Relaxed structures: amorphous Ga55In40Ge5 oxide

A learned potential made each cell by melting and quenching, and DFT then relaxed it at 0 K.

A cell of the glass, with its volume free (Ga22Ge2In16O61), relaxed in r2SCAN+rVV10:
101
Lattice="10.7894 0 0 0 10.7894 0 0 0 10.7894" pbc="T T T"
In 3.615 5.497 0.07
O 7.626 10.151 0.124
O 9.523 2.341 0.338
O 4.364 3.629 0.417
O 1.984 9.157 0.523
O 5.26 8.303 0.561
O 8.477 4.66 0.743
O 10.59 6.505 0.813
O 1.264 1.038 0.984
In 4.123 1.666 1.083
In 6.416 3.97 1.266
Ga 8.775 6.48 1.27
O 10.054 9.312 1.263
O 6.251 1.815 1.402
O 2.925 6.542 1.656
In 6.378 9.652 1.725
O 1.067 4.124 1.782
In 3.546 8.562 1.76
Ga 0.893 10.123 1.797
Ga 1.169 5.977 1.917
O 4.435 10.538 1.976
In 9.728 3.592 2.244
O 7.839 7.787 2.257
O 3.126 1.987 2.939
O 6.209 5.186 2.937
Ga 9.162 9.368 2.909
O 9.27 5.557 2.993
O 2.26 9.647 3.115
O 7.92 3.006 3.215
O 7.625 10.361 3.237
Ga 1.846 3.275 3.269
O 5.445 8.249 3.395
O 10.596 10.58 3.376
Ga 6.721 6.894 3.494
O 0.97 6.732 3.554
Ga 3.441 0.284 3.655
O 0.118 2.889 3.912
In 6.99 1.339 4.136
O 2.716 4.48 4.333
Ga 10.062 6.53 4.341
Ga 7.264 4.363 4.39
O 9.379 8.272 4.446
O 5.146 0.278 4.498
Ga 0.787 10.066 4.816
Ga 5.541 9.306 4.921
O 7.475 6.148 5.037
In 2.481 6.599 4.988
O 5.962 3.133 5.182
O 2.317 0.339 5.258
Ga 10.302 3.511 5.529
O 1.368 8.449 5.48
O 8.486 3.77 5.848
In 4.14 3.941 5.763
O 10.515 5.379 5.756
O 4.371 5.999 5.817
O 4.027 8.638 5.752
O 7.858 1.05 6.091
Ga 8.793 8.975 6.139
O 6.944 9.141 6.093
O 10.298 10.168 6.336
Ga 3.122 10.098 6.586
O 10.7 2.1 6.699
O 2.358 3.648 7.021
In 8.581 5.666 6.963
In 7.069 2.675 7.146
O 2.055 6.524 7.117
O 9.371 7.53 7.1
O 4.811 10.65 7.225
Ga 9.35 0.789 7.298
In 0.638 8.099 7.34
In 4.244 7.345 7.445
Ga 1.419 2.223 7.711
O 6.854 4.763 7.714
Ga 6.55 9.888 7.847
O 2.642 0.873 7.882
O 4.907 2.857 7.897
O 2.61 8.979 8.036
O 8.445 9.99 8.137
Ga 2.302 5.057 8.158
Ge 4.515 1.162 8.435
O 5.87 8.197 8.521
O 8.693 2.141 8.595
O 4.085 5.49 8.686
O 6.296 0.803 8.77
O 9.692 5.08 8.849
Ga 5.656 4.44 9.069
O 0.129 8.037 9.311
O 1.018 2.762 9.434
O 0.035 0.146 9.452
In 2.143 10.224 9.624
Ga 8.805 3.762 9.795
O 1.698 5.5 9.823
Ga 10.787 6.267 9.8
O 3.879 0.698 10.04
O 6.929 3.345 9.989
In 9.308 9.202 10.036
Ga 6.381 7.452 10.173
In 7.426 1.312 10.444
O 8.212 7.342 10.381
Ge 0.24 1.611 10.476
O 5.796 5.708 10.554

A cell of the glass, with its volume free (Ga22Ge2In16O61), relaxed in r2SCAN+rVV10:
101
Lattice="10.7437 0 0 0 10.7437 0 0 0 10.7437" pbc="T T T"
Ga 1.01 1.906 0.183
O 2.119 3.416 0.245
O 6.83 6.565 0.179
O 10.218 3.034 0.334
Ga 0.67 4.7 0.568
O 6.424 1.044 0.764
O 9.455 5.751 0.776
O 1.685 6.21 0.889
O 8.236 9.072 1.09
O 0.721 8.972 1.303
O 4.39 6.796 1.362
O 3.633 10.673 1.406
Ga 3.885 8.77 1.533
O 4.586 3.395 1.729
In 9.927 10.201 1.676
O 8.806 1.259 1.843
Ga 6.312 7.171 1.838
O 0.787 1.171 1.889
O 5.666 8.901 2.146
Ga 4.216 5.145 2.192
Ga 1.281 7.486 2.202
In 7.039 10.481 2.278
Ga 10.026 2.59 2.393
O 0.436 4.182 2.502
O 6.004 5.417 2.743
In 9.25 5.657 2.813
In 6.37 3.226 2.909
O 2.801 8.174 3.012
In 2.476 0.406 3.1
O 8.435 3.628 3.114
O 7.703 7.106 3.301
O 2.914 5.244 3.479
O 0.074 7.006 3.52
O 6.231 1.279 3.551
O 8.897 10.053 3.584
Ga 1.633 3.732 3.949
O 2.768 2.277 4.076
O 10.582 2.487 4.316
Ga 3.298 6.843 4.401
O 5.082 7.502 4.422
O 1.039 10.368 4.418
Ga 6.448 6.12 4.534
O 3.938 10.471 4.63
O 9.441 5.309 4.872
In 8.408 8.429 4.867
In 10.015 0.507 5.018
O 6.165 4.275 4.97
Ga 9.106 3.457 5.103
Ga 6.814 0.917 5.243
Ga 5.109 9.193 5.177
Ga 0.358 6.256 5.27
O 6.822 9.809 5.272
O 8.417 1.697 5.597
O 1.289 4.652 5.576
O 1.937 7.493 5.577
In 3.805 1.506 5.79
O 3.978 5.912 6.048
O 7.413 6.859 5.996
O 9.728 9.309 6.215
In 1.248 9.446 6.255
Ga 4.989 4.411 6.402
O 5.763 1.745 6.481
O 3.556 3.332 6.796
O 8.705 3.918 6.897
O 10.292 6.575 6.939
O 2.57 0.395 7.025
Ga 8.559 5.77 6.986
O 4.795 9.007 7.058
O 0.013 0.485 7.309
Ga 2.056 4.29 7.254
In 3.4 7.387 7.353
In 7.219 2.707 7.801
O 6.098 4.495 7.843
Ge 1.425 1.282 8.009
O 1.129 2.969 8.12
O 1.695 8.469 8.088
O 2.235 5.865 8.342
In 9.175 10.07 8.25
Ga 0.458 6.748 8.533
O 7.559 8.671 8.544
O 7.835 0.902 8.555
Ge 5.81 8.783 8.555
O 5.089 7.118 8.792
O 8.146 5.939 8.851
Ga 6.208 5.587 9.376
O 10.266 8.166 9.367
O 0.061 5.144 9.474
O 1.716 0.715 9.682
O 4.343 1.841 9.66
O 7.715 3.424 9.875
O 5.287 9.677 9.902
Ga 9.078 4.639 9.971
In 1.196 9.407 10.043
O 4.568 4.871 10.095
O 9.954 0.035 10.211
In 3.316 6.496 10.278
In 8.511 7.643 10.367
In 8.276 1.48 10.535
O 2.981 8.488 10.609
Ga 4.84 0.483 10.736
Ga 3.965 3.241 10.68

A cell of the glass, with its volume free (Ga22Ge2In16O61), relaxed in r2SCAN+rVV10:
101
Lattice="10.8221 0 0 0 10.8221 0 0 0 10.8221" pbc="T T T"
O 0.432 1.551 0.033
In 2.316 0.613 0.076
O 0.82 4.589 0.126
Ga 0.78 6.504 0.162
O 9.746 6.541 0.309
O 6.017 2.854 0.408
Ga 3.161 8.652 0.475
O 2.51 6.873 0.584
O 6.422 6.351 0.671
O 4.318 0.266 0.92
O 2.701 2.836 1.042
O 8.692 4.022 1.063
O 1.8 9.654 1.228
O 8.729 0.918 1.347
O 6.741 9.435 1.265
Ge 10.421 1.35 1.533
In 4.562 3.767 1.576
In 7.453 2.472 1.791
Ga 1.223 3.711 1.784
In 8.303 5.883 1.777
Ga 6.01 7.766 1.806
O 9.256 9.064 1.865
O 4.276 8.297 2.027
O 10.642 2.823 2.539
Ga 8.034 10.334 2.574
Ga 4.766 0.525 2.735
In 3.051 6.758 2.736
O 0.188 0.303 2.771
O 4.705 5.428 2.771
In 0.337 9.08 2.8
O 6.602 0.738 2.939
O 1.029 7.126 2.902
O 7.36 7.224 2.934
O 2.027 4.704 3.123
O 4.465 2.339 3.289
O 7.13 3.452 3.61
O 9.297 5.459 3.994
O 4.148 10.336 4.173
O 1.967 1.407 4.344
O 8.881 10.805 4.289
In 0.493 5.812 4.494
In 2.808 3.248 4.591
Ga 4.986 5.69 4.594
In 10.726 1.165 4.73
Ga 8.558 3.919 4.662
O 3.979 7.249 4.693
O 10.131 8.074 4.676
In 8.165 7.42 4.816
O 6.668 9.08 4.786
O 1.315 9.895 4.831
In 5.817 2.564 5.078
Ge 2.832 0.08 5.285
O 6.548 6.139 5.294
O 4.474 4.137 5.448
Ga 4.865 8.755 5.41
O 1.083 4.03 5.496
Ga 7.55 10.541 5.502
O 9.48 2.629 5.555
Ga 0.629 8.541 5.885
O 6.503 1.02 6.236
O 3.632 1.509 6.218
O 1.312 6.844 6.196
O 7.493 3.955 6.289
O 3.377 9.573 6.462
O 8.282 6.961 6.949
O 0.558 1.425 6.967
Ga 6.967 5.608 7.017
Ga 0.814 3.283 7.152
O 5.589 8.439 7.2
O 8.164 10.003 7.218
O 0.309 9.386 7.431
Ga 8.668 3.191 7.502
Ga 7.378 8.399 7.742
Ga 2.063 6.315 7.811
Ga 4.055 1.457 8.008
O 2.106 4.459 8.007
In 10.011 0.22 8.085
O 10.239 3.966 8.146
Ga 6.79 0.783 8.228
O 5.694 5.309 8.249
Ga 4.009 9.064 8.242
O 8.51 1.577 8.27
O 5.649 2.379 8.369
O 3.519 7.214 8.417
O 4.908 10.745 8.64
O 7.828 4.144 9.037
O 0.799 6.996 9.145
Ga 0.81 8.853 9.113
O 2.73 1.845 9.202
Ga 6.021 3.801 9.513
O 7.345 7.851 9.461
O 2.455 9.62 9.498
In 5.325 6.694 9.712
O 10.209 9.806 9.821
O 7.217 10.727 9.848
In 2.597 3.797 9.89
In 9.552 4.587 10.061
O 4.732 8.67 10.218
O 4.408 4.682 10.382
In 8.482 9.045 10.711
Ga 5.647 10.282 10.66

A cell of the glass, with its volume free (Ga22Ge2In16O61), relaxed in r2SCAN+rVV10:
101
Lattice="10.8472 0 0 0 10.8472 0 0 0 10.8472" pbc="T T T"
O 8.973 10.432 0.105
O 3.192 10.527 0.132
Ga 3.33 3.569 0.179
O 10.473 5.796 0.207
O 8.125 3.903 0.625
Ga 3.398 6.869 0.567
Ga 4.679 0.679 0.676
Ga 7.614 0.455 1.009
In 1.425 9.771 1.02
O 2.171 2.57 1.269
O 6.292 1.772 1.427
O 10.677 8.48 1.422
Ga 0.341 2.157 1.491
O 6.048 5.668 1.457
O 8.223 7.741 1.805
O 9.056 1.593 1.893
O 4.256 3.682 2.009
In 10.191 6.585 2.135
O 0.613 0.46 2.196
Ga 8.669 3.463 2.362
O 3.477 6.518 2.361
Ge 7.26 6.452 2.442
O 4.078 0.718 2.52
O 10.557 3.556 2.585
Ga 4.732 5.249 2.779
O 2.509 9.159 2.778
O 7.46 10.588 2.802
Ga 3.272 2.412 2.917
O 8.591 5.395 2.932
O 0.817 5.901 3.332
In 9.716 0.176 3.364
In 6.176 1.33 3.537
O 7.423 3.034 3.682
O 6.313 7.214 3.707
In 2.206 7.368 3.764
Ga 3.611 10.161 3.83
O 1.844 2.725 4.103
Ga 0.541 4.229 4.212
In 7.137 9.085 4.188
O 9.28 9.189 4.321
O 4.613 2.326 4.502
O 4.808 5.196 4.644
O 5.346 10.422 4.614
O 10.731 0.922 5.091
O 3.678 8.278 5.148
O 2.769 0.216 5.284
Ga 8.31 2.917 5.31
O 9.811 3.945 5.31
Ge 1.509 1.49 5.38
O 8.165 1.072 5.506
O 1.05 7.827 5.486
Ga 5.155 3.642 5.613
Ga 10.202 8.448 5.705
O 1.284 5.021 5.802
In 5.262 6.9 5.864
O 6.651 8.448 6.05
O 6.921 3.746 6.245
O 9.248 7.144 6.58
Ga 2.516 7.849 6.608
In 4.633 10.825 6.602
Ga 9.298 0.406 6.81
O 1.617 2.414 6.841
In 10.311 5.371 6.828
O 10.532 9.826 6.902
O 4.315 3.631 7.239
O 3.525 6.437 7.153
In 2.478 4.583 7.484
O 6.336 6.251 7.665
O 5.807 1.374 7.751
In 7.676 8.076 7.779
Ga 7.125 4.577 7.857
O 10.07 1.483 8.101
O 2.211 8.88 8.081
O 5.408 9.558 8.124
O 8.167 10.212 8.095
O 3.285 0.63 8.24
O 8.936 4.525 8.199
Ga 4.282 2.239 8.522
O 0.808 5.437 8.541
Ga 0.483 9.406 8.498
In 1.354 1.565 8.748
Ga 6.651 0.135 8.913
O 2.602 3.176 9.245
O 10.38 8.014 9.209
In 3.818 9.359 9.417
O 6.312 4.244 9.477
O 7.621 7.398 9.74
Ga 9.548 0.929 9.804
O 0.578 10.706 9.801
O 7.723 1.607 9.869
In 5.84 6.234 9.945
Ga 0.708 6.72 9.857
In 9.652 4.177 10.08
O 4.73 2.302 10.409
O 10.664 2.378 10.5
O 3.743 5.297 10.514
O 4.715 7.836 10.561
O 1.965 7.769 10.71
O 6.091 10.541 10.715
Ga 6.664 2.925 10.759
In 9.043 8.407 10.839

A cell of the glass, with its volume free (Ga22Ge2In16O61), relaxed in r2SCAN+rVV10:
101
Lattice="10.8321 0 0 0 10.8321 0 0 0 10.8321" pbc="T T T"
O 4.819 10.282 0.077
O 8.929 3.151 0.24
O 3.454 2.041 0.32
O 1.453 9.088 0.253
Ga 1.64 1.904 0.423
O 0.96 3.65 0.411
O 6.39 3.671 0.713
In 3.414 8.716 0.764
Ga 8.376 9.661 0.79
O 9.698 0.062 0.875
Ge 7.424 2.25 1.137
Ga 1.837 5.3 1.077
O 5.318 7.468 1.277
O 9.708 8.255 1.411
O 8.07 6.089 1.629
O 3.495 4.733 1.741
O 0.124 5.733 1.766
Ga 5.536 10.514 1.82
O 6.01 1.405 1.93
In 4.653 3.033 1.92
In 10.086 3.645 1.943
O 2.521 7.028 1.858
In 0.357 9.894 1.87
O 1.284 0.938 1.991
O 7.107 9.564 2.151
Ga 4.308 6.267 2.405
O 4.06 9.668 2.59
O 8.338 2.629 2.656
Ga 9.579 6.569 2.65
In 6.951 7.573 2.775
O 0.858 3.327 3.198
O 3.567 1.961 3.386
O 5.864 5.817 3.383
Ga 1.787 1.776 3.583
Ga 1.939 7.277 3.63
O 1.137 8.936 3.571
O 9.51 4.813 3.818
O 5.689 3.244 3.889
O 8.743 7.53 3.994
In 7.506 4.086 4.14
O 3.742 7.131 4.099
Ga 4.343 9.279 4.375
O 5.364 0.051 4.731
Ga 4.83 1.847 4.737
Ga 0.337 4.346 4.663
O 0.981 6.164 4.748
O 5.953 8.248 4.715
O 1.687 0.834 5.117
Ga 5.449 6.414 5.138
In 1.205 9.719 5.534
O 8.798 10.552 5.568
O 1.627 3.618 5.728
O 7.179 5.724 5.671
Ga 8.556 6.988 5.781
O 3.245 9.267 5.849
O 10.093 2.179 5.864
In 6.821 9.787 5.913
O 7.775 3.023 6.044
O 10.661 8.239 6.226
Ge 8.647 1.307 6.354
O 4.505 2.688 6.428
O 9.674 5.622 6.594
Ga 0.514 6.599 6.552
O 4.62 5.844 6.659
O 6.876 0.941 6.872
In 1.008 1.847 6.892
O 8.092 8.355 6.939
In 3.091 4.21 7.091
Ga 8.604 4.194 7.279
O 0.438 10.615 7.281
Ga 9.607 9.432 7.407
Ga 6.027 2.504 7.453
O 1.539 5.703 7.725
Ga 3.776 9.322 7.686
O 5.604 9.424 7.714
O 2.26 8.261 8.088
O 8.845 0.325 8.178
O 6.859 4.072 8.205
Ga 5.58 5.466 8.252
O 1.892 2.992 8.378
O 9.698 3.166 8.395
O 3.104 10.805 8.656
O 5.552 1.602 9.024
O 3.899 5.1 8.95
Ga 2.819 6.677 8.954
In 6.785 10.701 8.977
O 10.231 8.836 9.114
In 0.459 4.361 9.187
In 1.206 9.949 9.151
O 6.611 6.333 9.503
O 4.142 7.872 9.749
O 9.643 5.647 9.755
Ga 4.112 0.915 9.883
O 0.719 1.058 9.918
In 9.527 1.455 9.864
O 7.327 9.019 10.202
O 1.548 6.17 10.265
Ga 5.913 7.817 10.307
In 10.56 7.347 10.512
In 7.818 5.018 10.637
O 7.601 0.935 10.714

A cell of the glass, with its volume free (Ga22Ge2In16O61), relaxed in r2SCAN+rVV10:
101
Lattice="10.7691 0 0 0 10.7691 0 0 0 10.7691" pbc="T T T"
Ga 0.473 7.846 0.143
O 4.244 9.248 0.219
Ga 5.508 2.319 0.448
In 5.758 5.509 0.513
Ga 3.182 10.694 0.731
O 9.452 7.787 0.785
O 9.939 4.716 1.012
O 9.718 0.121 1.142
Ga 5.841 8.748 1.134
O 4.053 1.474 1.35
O 7.405 9.714 1.323
O 7.057 1.637 1.441
O 1.731 8.12 1.372
O 0.805 2.297 1.547
Ga 3.384 7.237 1.591
O 5.106 3.791 1.837
O 7.391 5.56 1.802
In 2.827 3.471 2.027
Ga 9.158 6.056 2.035
O 5.335 7.176 2.008
Ga 0.376 0.521 2.318
Ga 9.061 9.279 2.301
O 2.259 10.671 2.384
O 3.055 5.621 2.471
Ge 6.844 0.364 2.66
O 5.346 10.047 2.706
In 10.285 3.284 3.039
O 10.712 9.533 3.04
O 3.373 8.323 3.143
O 8.705 7.571 3.26
Ga 1.601 8.831 3.356
In 3.856 0.796 3.499
Ga 5.664 3.287 3.513
O 1.393 4.077 3.609
In 6.797 6.463 3.645
O 9.52 5.152 3.74
O 8.168 10.57 3.666
O 0.305 1.472 3.911
O 6.05 1.492 3.896
O 3.799 2.818 4.026
Ge 2.108 5.625 3.971
O 1.071 7.035 3.998
O 8.527 2.561 4.073
Ga 4.699 8.872 4.212
O 6.303 4.618 4.564
O 6.245 8.077 4.821
In 9.971 6.917 5.019
O 1.707 9.698 5.042
Ga 8.052 1.098 5.171
O 3.213 5.292 5.343
O 4.24 10.496 5.256
In 8.259 4.087 5.449
In 0.809 0.738 5.743
O 3.845 7.896 5.706
O 8.179 6.113 5.904
In 3.484 3.289 6.113
O 6.98 10.651 6.221
O 9.541 0.64 6.422
O 1.609 2.645 6.48
O 0.606 5.923 6.513
O 10.042 8.401 6.525
Ga 2.839 9.305 6.508
Ga 5.621 8.019 6.61
Ga 5.288 0.355 6.749
O 7.6 2.43 6.717
O 9.868 3.595 6.743
Ga 3.263 6.385 6.895
O 4.858 2.119 7.117
Ga 0.794 4.189 7.216
In 8.542 9.638 7.213
O 1.95 10.688 7.38
O 7.175 8.08 7.611
O 4.731 9.52 7.622
Ga 9.352 2.118 7.727
Ga 7.824 6.369 7.687
O 4.982 6.607 7.712
O 2.729 4.847 7.92
O 2.498 7.87 7.868
In 0.381 7.378 8.015
In 6.46 2.914 8.465
O 7.513 4.832 8.579
O 10.645 1.231 8.863
Ga 1.018 10.559 8.933
O 9.16 6.803 9
O 0.369 4.021 9.059
In 4.449 8.042 9.228
O 8.395 9.829 9.303
O 8.534 2.56 9.423
O 0.31 8.977 9.44
O 6.148 1.219 9.769
In 9.273 4.632 9.807
Ga 2.439 5.252 9.762
O 1.011 6.423 9.864
Ga 8.265 8.148 10.044
O 5.504 3.833 10.089
O 2.078 0.55 10.227
In 0.996 2.423 10.254
O 6.461 7.65 10.379
In 8.195 0.748 10.549
O 3.805 6.428 10.579
O 2.584 3.731 10.752
